Relaxed structures: Fm-3m Ba2MgWO6(100) on Fd-3m Si(100)

1 cell of Ba2MgWO6(100) on 2 of Si(100), with [01-1] along [001]; the film is strained by −4.9% and −4.9% in the plane and +5.0% along its normal. The learned potential PET-MAD placed the film on the substrate, for up to three pairs of terminations. DFT then relaxed up to 6 Å on each side of the interface, with the rest of the substrate held and the rest of the film rigid, and the same atoms of each slab alone.

The interface (10 Ba, 4 H, 5 Mg, 30 O, 34 Si and 5 W atoms), relaxed in r2SCAN+rVV10:
88
Lattice="3.8403 3.8403 0 -3.8403 3.8403 0 0 0 60.48" pbc="T T F"
H -1.918 5.5 7.916
H 1.923 5.5 7.916
H -1.926 3.691 9.066
H 1.915 3.691 9.066
Si -1.921 2.223 9.29
Si 1.92 2.223 9.29
Si -0.001 1.895 10.581
Si -0.001 5.736 10.581
Si 0 3.818 11.937
Si 0 7.658 11.937
Si -1.921 3.842 13.293
Si 1.92 3.842 13.293
Si -1.92 1.92 14.648
Si 1.92 1.92 14.648
Si 0 1.92 16.006
Si 0 5.76 16.006
Si 0 0 17.363
Si 0 3.84 17.363
Si -1.92 3.84 18.721
Si 1.92 3.84 18.721
Si -1.92 1.92 20.079
Si 1.92 1.92 20.079
Si 0 1.92 21.437
Si 0 5.76 21.437
Si 0 0 22.794
Si 0 3.84 22.794
Si -1.92 3.84 24.152
Si 1.92 3.84 24.152
Si -1.92 1.92 25.51
Si 1.92 1.92 25.51
Si 0.011 1.919 26.815
Si -0.012 5.76 26.922
Si -0.021 0.073 28.229
Si -0.021 3.765 28.229
Si -1.942 3.825 29.601
Si 1.898 3.854 29.601
Si -1.315 5.759 30.763
Si 1.123 5.759 30.874
O 1.447 5.759 32.545
Ba 3.14 3.821 33.314
Ba -0.7 3.857 33.313
O 1.076 1.918 33.653
W 1.209 1.917 35.514
O 1.2 3.821 35.506
O -2.584 3.853 35.503
O -0.719 5.785 35.463
O -0.689 1.888 35.614
Mg 1.214 5.757 35.774
O 1.236 1.916 37.506
Ba -0.706 3.83 37.668
Ba 3.134 3.841 37.67
O 1.198 5.757 37.847
Mg 1.209 1.915 39.807
O -0.746 1.998 39.809
O -2.714 3.801 39.812
O 1.29 3.871 39.812
O -0.677 5.674 39.81
W 1.209 5.756 39.809
O 1.208 5.756 41.767
Ba -0.712 3.834 41.929
Ba 3.128 3.835 41.929
O 1.209 1.916 42.093
O -0.677 1.834 44.049
W 1.209 1.915 44.048
O -0.746 5.838 44.048
Mg 1.209 5.756 44.046
O 1.127 3.801 44.05
O -2.551 3.871 44.05
O 1.208 1.916 46.006
Ba -0.712 3.835 46.167
Ba 3.129 3.834 46.168
O 1.209 5.756 46.331
Mg 1.209 1.914 48.2
O -0.745 1.938 48.278
O -2.656 3.801 48.28
O 1.233 3.869 48.278
O -0.678 5.73 48.278
W 1.209 5.755 48.294
O 1.208 5.753 50.236
Ba -0.711 3.834 50.446
Ba 3.129 3.834 50.445
O 1.21 1.915 50.501
W 1.21 1.913 52.347
O -0.642 1.914 52.53
O 1.21 3.763 52.544
O -2.632 3.903 52.537
O -0.779 5.753 52.533
Mg 1.21 5.753 52.579

The strained slab of Fm-3m Ba2MgWO6(100) alone (10 Ba, 5 Mg, 30 O and 5 W atoms), relaxed in r2SCAN+rVV10:
50
Lattice="3.8403 3.8403 0 -3.8403 3.8403 0 0 0 33.6" pbc="T T F"
O 1.218 5.755 7.138
Ba -0.7 3.836 7.335
Ba 3.141 3.836 7.335
O 1.221 1.915 7.454
Mg 1.22 5.756 9.23
O -0.664 1.889 9.406
W 1.22 1.916 9.428
O 1.193 3.8 9.407
O -2.594 3.872 9.408
O -0.736 5.782 9.408
O 1.219 1.916 11.371
Ba -0.7 3.836 11.563
Ba 3.141 3.836 11.564
O 1.22 5.756 11.754
Mg 1.221 1.916 13.688
O -0.735 1.998 13.69
O -2.702 3.802 13.693
O 1.301 3.872 13.692
O -0.665 5.675 13.691
W 1.221 5.756 13.69
O 1.22 5.757 15.648
Ba -0.7 3.835 15.81
Ba 3.14 3.835 15.81
O 1.221 1.916 15.973
O -0.665 1.834 17.93
W 1.221 1.916 17.929
O 1.138 3.802 17.931
O -2.539 3.872 17.931
O -0.735 5.839 17.929
Mg 1.221 5.756 17.927
O 1.22 1.916 19.887
Ba -0.7 3.835 20.048
Ba 3.141 3.835 20.049
O 1.221 5.757 20.212
Mg 1.221 1.915 22.08
O -0.733 1.938 22.159
O -2.644 3.802 22.161
O 1.244 3.869 22.159
O -0.666 5.73 22.159
W 1.22 5.756 22.175
O 1.22 5.754 24.117
Ba -0.699 3.834 24.327
Ba 3.141 3.835 24.326
O 1.221 1.915 24.382
W 1.222 1.914 26.228
O -0.63 1.915 26.411
O 1.222 3.763 26.425
O -2.62 3.903 26.417
O -0.767 5.753 26.414
Mg 1.222 5.754 26.46

The interface (10 Ba, 4 H, 5 Mg, 30 O, 34 Si and 5 W atoms), relaxed in r2SCAN+rVV10:
88
Lattice="3.8403 3.8403 0 -3.8403 3.8403 0 0 0 57.6" pbc="T T F"
H -1.918 5.5 6.856
H 1.923 5.5 6.856
H -1.926 3.691 8.006
H 1.915 3.691 8.006
Si -1.921 2.223 8.23
Si 1.92 2.223 8.23
Si -0.001 1.895 9.521
Si -0.001 5.736 9.521
Si 0 3.818 10.878
Si 0 7.658 10.878
Si -1.921 3.842 12.234
Si 1.92 3.842 12.234
Si -1.92 1.92 13.588
Si 1.92 1.92 13.588
Si 0 1.92 14.946
Si 0 5.76 14.946
Si 0 0 16.304
Si 0 3.84 16.304
Si -1.92 3.84 17.661
Si 1.92 3.84 17.661
Si -1.92 1.92 19.019
Si 1.92 1.92 19.019
Si 0 1.92 20.377
Si 0 5.76 20.377
Si 0 0 21.735
Si 0 3.84 21.735
Si -1.92 3.84 23.092
Si 1.92 3.84 23.092
Si -1.92 1.92 24.45
Si 1.92 1.92 24.45
Si 0 1.918 25.772
Si 0 5.758 25.847
Si -0.009 0.049 27.165
Si 0.006 3.787 27.165
Si -1.921 3.838 28.495
Si 1.919 3.839 28.523
Si -1.19 5.757 29.689
Si 1.183 5.757 29.692
W -1.925 3.834 31.342
O 1.541 5.654 31.349
O -1.55 5.855 31.345
O 0.088 0.317 31.409
O -0.097 3.51 31.408
Mg 1.915 3.833 31.698
O -1.925 3.835 33.378
Ba -0.006 1.913 33.594
Ba -0.006 5.754 33.615
O 1.914 3.833 33.734
O 1.897 1.947 35.707
Mg -1.926 3.834 35.675
W 1.914 3.834 35.734
O 3.797 3.817 35.706
O 0.031 3.85 35.707
O 1.931 5.721 35.706
O 1.914 3.835 37.676
Ba -0.006 1.913 37.838
Ba -0.006 5.754 37.837
O -1.926 3.835 38.001
O 1.833 1.88 39.959
O -1.845 1.95 39.959
W -1.926 3.835 39.956
Mg 1.915 3.835 39.955
O -0.041 3.917 39.957
O 0.029 7.593 39.957
O -1.926 3.835 41.914
Ba -0.006 1.913 42.076
Ba -0.006 5.753 42.076
O 1.915 3.835 42.24
O -0.041 0.077 44.195
Mg -1.925 3.835 44.194
O 0.029 3.753 44.196
W 1.915 3.835 44.195
O 1.833 5.72 44.198
O -1.845 5.79 44.198
O 1.914 3.834 46.124
Ba -0.005 1.914 46.325
Ba -0.005 5.754 46.325
O -1.926 3.834 46.516
O 1.847 1.876 48.483
O -1.859 1.95 48.481
W -1.926 3.833 48.456
O -0.043 3.897 48.482
O 0.031 7.607 48.481
Mg 1.914 3.833 48.662
O -1.927 3.832 50.431
Ba -0.005 1.914 50.555
Ba -0.004 5.752 50.555
O 1.911 3.831 50.751

The strained slab of Fm-3m Ba2MgWO6(100) alone (10 Ba, 5 Mg, 30 O and 5 W atoms), relaxed in r2SCAN+rVV10:
50
Lattice="3.8403 3.8403 0 -3.8403 3.8403 0 0 0 33.6" pbc="T T F"
O -1.928 1.991 7.135
Mg 1.914 3.833 7.117
O -1.925 5.676 7.133
O -3.784 3.835 7.215
O -0.069 3.832 7.215
W -1.926 3.834 7.372
O -1.926 3.834 9.215
Ba -0.006 1.913 9.278
Ba -0.006 5.754 9.278
O 1.914 3.833 9.483
O 1.93 1.946 11.435
O 0.027 3.817 11.441
W 1.914 3.834 11.427
O 3.801 3.85 11.441
O 1.898 5.721 11.433
Mg -1.927 3.834 11.521
O 1.913 3.835 13.39
Ba -0.007 1.913 13.552
Ba -0.007 5.754 13.552
O -1.926 3.835 13.716
O 1.832 1.88 15.674
O -1.845 1.95 15.674
W -1.926 3.835 15.671
Mg 1.914 3.835 15.67
O -0.041 3.917 15.671
O 0.028 7.593 15.672
O -1.927 3.835 17.629
Ba -0.007 1.913 17.791
Ba -0.007 5.753 17.791
O 1.914 3.835 17.955
O -0.041 0.077 19.91
Mg -1.926 3.835 19.908
O 0.028 3.753 19.911
W 1.914 3.835 19.91
O 1.832 5.72 19.913
O -1.845 5.79 19.912
O 1.913 3.834 21.839
Ba -0.006 1.914 22.04
Ba -0.006 5.754 22.039
O -1.927 3.834 22.231
O 1.847 1.876 24.198
O -1.86 1.95 24.196
W -1.927 3.833 24.171
O -0.043 3.897 24.197
O 0.03 7.607 24.195
Mg 1.913 3.833 24.377
O -1.927 3.832 26.146
Ba -0.006 1.914 26.27
Ba -0.005 5.752 26.269
O 1.91 3.831 26.466

The strained slab of Fm-3m Ba2MgWO6(100) alone (10 Ba, 5 Mg, 30 O and 5 W atoms), relaxed in r2SCAN+rVV10:
50
Lattice="3.8403 3.8403 0 -3.8403 3.8403 0 0 0 34.56" pbc="T T F"
O 1.794 2.292 6.821
Ba -0.127 4.211 6.902
W 1.793 2.29 8.68
O -0.114 2.34 8.756
O -2.021 4.223 8.752
O 1.767 4.197 8.755
O -0.14 6.079 8.756
Mg -2.047 2.29 9.061
O 1.793 2.289 10.7
Ba -0.128 0.37 10.857
Ba -0.127 4.21 10.915
O -2.047 2.29 11.083
O -0.162 2.208 13.043
W -2.048 2.291 13.04
Mg 1.792 2.291 13.039
O -1.966 4.176 13.041
O 1.711 4.245 13.041
O -0.092 6.212 13.043
O -2.047 2.29 14.998
Ba -0.129 0.37 15.16
Ba -0.129 4.211 15.16
O 1.793 2.291 15.324
Mg -2.048 2.291 17.277
W 1.793 2.291 17.279
O -0.092 2.372 17.281
O -2.13 4.245 17.28
O 1.875 4.176 17.279
O -0.162 6.049 17.282
O 1.793 2.29 19.237
Ba -0.129 0.37 19.399
Ba -0.129 4.21 19.399
O -2.048 2.291 19.563
O -0.162 2.208 21.52
W -2.048 2.291 21.518
Mg 1.792 2.291 21.516
O -1.966 4.176 21.518
O 1.711 4.245 21.519
O -0.092 6.212 21.52
O -2.049 2.291 23.468
Ba -0.128 4.211 23.638
Ba -0.129 0.371 23.701
O 1.791 2.291 23.849
Mg -2.049 2.291 25.496
O -0.117 2.34 25.79
O -2.023 4.223 25.795
O 1.763 4.199 25.794
O -0.141 6.081 25.788
W 1.792 2.29 25.871
O 1.796 2.293 27.723
Ba -0.126 4.211 27.663
